Relaxed crystal structures

YIrB (P42/mmc), relaxed in PBE:
{"group": "P4_2/mmc", "cell": {"a": 3.984, "c": 6.629}, "sites": [["Y", "2e", 0, 0, 0.25], ["Ir", "2b", 0.5, 0.5, 0], ["B", "2c", 0, 0.5, 0]]}

CaIr2B (P6222), relaxed in PBE:
{"group": "P6_222", "cell": {"a": 5.404, "c": 7.545}, "sites": [["Ca", "3c", 0.5, 0, 0], ["Ir", "6i", 0.1421, 0.2842, 0], ["B", "3d", 0.5, 0, 0.5]]}

Na2Ir3CuB4 (C2), relaxed in PBE:
{"group": "C2", "cell": {"a": 5.709, "b": 10.851, "c": 5.464, "beta": 123.37}, "sites": [["Na", "2a", 0, 0, 0], ["Na", "2b", 0, 0.2701, 0.5], ["Cu", "2a", 0, 0.3847, 0], ["Ir", "2a", 0, 0.6333, 0], ["Ir", "2b", 0, 0.6241, 0.5], ["Ir", "2b", 0, 0.88, 0.5], ["B", "4c", 0.2904, 0.0173, 0.6285], ["B", "4c", 0.3309, 0.2521, 0.1575]]}

Na2Ir3PdB4 (C2), relaxed in r2SCAN:
{"group": "C2", "cell": {"a": 5.879, "b": 10.626, "c": 5.436, "beta": 122.4}, "sites": [["Na", "2a", 0, 0, 0], ["Na", "2b", 0, 0.2572, 0.5], ["Pd", "2a", 0, 0.3685, 0], ["Ir", "2a", 0, 0.6278, 0], ["Ir", "2b", 0, 0.6174, 0.5], ["Ir", "2b", 0, 0.8784, 0.5], ["B", "4c", 0.2979, 0.0077, 0.6289], ["B", "4c", 0.3336, 0.2461, 0.1567]]}

Na4Ir5Pd3B8 (P2), relaxed in r2SCAN:
{"group": "P2", "cell": {"a": 5.772, "b": 10.778, "c": 5.433, "beta": 121.77}, "sites": [["Na", "1a", 0, 0, 0], ["Na", "1c", 0.5, 0.4936, 0], ["Na", "1b", 0, 0.2495, 0.5], ["Na", "1d", 0.5, 0.7551, 0.5], ["Pd", "1a", 0, 0.3707, 0], ["Pd", "1c", 0.5, 0.8678, 0], ["Pd", "1a", 0, 0.6256, 0], ["Ir", "1c", 0.5, 0.1253, 0], ["Ir", "1b", 0, 0.6156, 0.5], ["Ir", "1d", 0.5, 0.1176, 0.5], ["Ir", "1b", 0, 0.8765, 0.5], ["Ir", "1d", 0.5, 0.3738, 0.5], ["B", "2e", 0.298, 0.0078, 0.6308], ["B", "2e", 0.8014, 0.4959, 0.6104], ["B", "2e", 0.3317, 0.2437, 0.1567], ["B", "2e", 0.8332, 0.7456, 0.1733]]}

Na3Ir4Pd2B6 (C222), relaxed in r2SCAN:
{"group": "C222", "cell": {"a": 5.464, "b": 9.64, "c": 8.06}, "sites": [["Na", "2b", 0, 0.5, 0], ["Na", "4k", 0.25, 0.25, 0.3318], ["Ir", "2d", 0, 0, 0.5], ["Ir", "2c", 0.5, 0, 0.5], ["Ir", "4k", 0.25, 0.25, 0.8318], ["Pd", "4i", 0, 0, 0.1647], ["B", "4g", 0, 0.186, 0], ["B", "8l", 0.2566, 0.9001, 0.3485]]}

Na4Ni3Ir5B8 (P2), relaxed in r2SCAN:
{"group": "P2", "cell": {"a": 5.668, "b": 10.581, "c": 5.336, "beta": 123.39}, "sites": [["Na", "1a", 0, 0, 0], ["Na", "1c", 0.5, 0.4995, 0], ["Na", "1b", 0, 0.2673, 0.5], ["Na", "1d", 0.5, 0.7614, 0.5], ["Ni", "1a", 0, 0.3876, 0], ["Ni", "1c", 0.5, 0.8787, 0], ["Ni", "1a", 0, 0.6317, 0], ["Ir", "1c", 0.5, 0.1354, 0], ["Ir", "1b", 0, 0.6252, 0.5], ["Ir", "1d", 0.5, 0.1268, 0.5], ["Ir", "1b", 0, 0.8821, 0.5], ["Ir", "1d", 0.5, 0.3848, 0.5], ["B", "2e", 0.3075, 0.0119, 0.6376], ["B", "2e", 0.8157, 0.5074, 0.6372], ["B", "2e", 0.3096, 0.2562, 0.1409], ["B", "2e", 0.8205, 0.7542, 0.1481]]}
